Relaxed point defects in Ba4Zr4HfSc7AsS23 (P1)

Each is one defect in a periodic cell, named by the atoms that it adds and removes. Nearby atoms may have rearranged, and its site needn't be the most stable one. Unless it was free, the lattice is the bulk crystal's, which may come from another functional.

One S vacancy (As2Ba8Hf2S45Sc14Zr8), relaxed in r2SCAN+rVV10:
79
Lattice="-6.4208 -11.1206 0.075 -11.7554 1.8687 -7.4172 19.2532 -11.124 -0.0095" pbc="T T T"
Zr 5.883 -12.083 -7.391
Sc -3.734 -10.242 -7.37
Zr 2.677 -17.635 -7.333
Hf -6.983 -8.371 -7.335
Hf 5.956 -8.327 -7.314
Sc -10.153 0.96 -7.343
Zr -3.86 -6.709 -7.224
Sc -6.689 -15.74 -7.133
Sc -10.279 -13.659 -7.141
S -1.607 -6.41 -6.051
S -4.744 -4.598 -6.067
S 1.601 -15.685 -5.954
S -1.563 -13.843 -5.988
S 8.031 -12.085 -5.973
S 1.606 -12.019 -6.005
S -1.573 -10.187 -5.994
S 4.798 -10.175 -5.966
S -11.192 -8.274 -5.979
S 1.63 -8.299 -5.996
S -8.027 -6.475 -5.988
S -11.21 -4.624 -5.999
S -7.991 -2.751 -5.995
S -1.579 -17.572 -5.902
S 4.87 -17.575 -5.947
S -8.042 -13.928 -5.924
S 4.826 -13.876 -5.942
S -4.817 -12.085 -5.946
S -14.403 -10.154 -5.896
S -8.038 -10.188 -5.932
S -4.669 -15.731 -5.841
S -11.271 -11.909 -5.831
As 1.625 -19.356 -5.66
As -4.857 -8.348 -5.681
Ba 3.755 -15.706 -3.768
Ba 6.906 -10.36 -3.67
Ba 0.535 -10.193 -3.727
Ba -2.737 -4.71 -3.667
Ba -9.098 -4.622 -3.71
Ba 6.947 -21.141 -3.623
Ba -2.529 -15.666 -3.615
Ba -5.951 -10.411 -3.575
S 12.304 -15.753 -1.465
S 9.072 -13.892 -1.46
S 12.29 -12.028 -1.486
S -0.535 -8.329 -1.46
S 2.697 -6.496 -1.484
S 2.669 -2.752 -1.452
S 9.088 -17.641 -1.426
S 5.82 -15.827 -1.373
S 2.638 -13.983 -1.364
S -0.554 -12.064 -1.418
S 5.805 -12.096 -1.364
S -3.765 -10.204 -1.368
S 2.718 -10.203 -1.444
S 9.052 -10.163 -1.403
S 15.565 -10.189 -1.444
S -6.978 -8.406 -1.359
S 5.892 -8.41 -1.386
S 12.282 -8.261 -1.401
S -3.767 -6.512 -1.404
S -0.546 -4.61 -1.442
S 5.959 -4.618 -1.402
S -3.723 -2.771 -1.432
S -0.581 -0.935 -1.344
Sc 11.25 -17.583 0.004
Sc 14.432 -15.767 -0.014
Sc 8.076 -15.748 0.003
Zr 11.252 -13.875 -0.038
Sc 1.568 -12.002 0.01
Sc 14.43 -12.049 -0.03
Sc -1.609 -10.175 0.015
Sc 11.232 -10.184 -0.015
Zr 1.585 -8.298 -0.036
Sc -1.621 -6.494 -0.006
Sc 4.82 -6.468 -0.018
Sc 1.609 -4.631 -0.025
Zr 8.085 -19.494 0.055
Zr 4.795 -13.969 0.051
Zr -1.673 -13.848 0.069
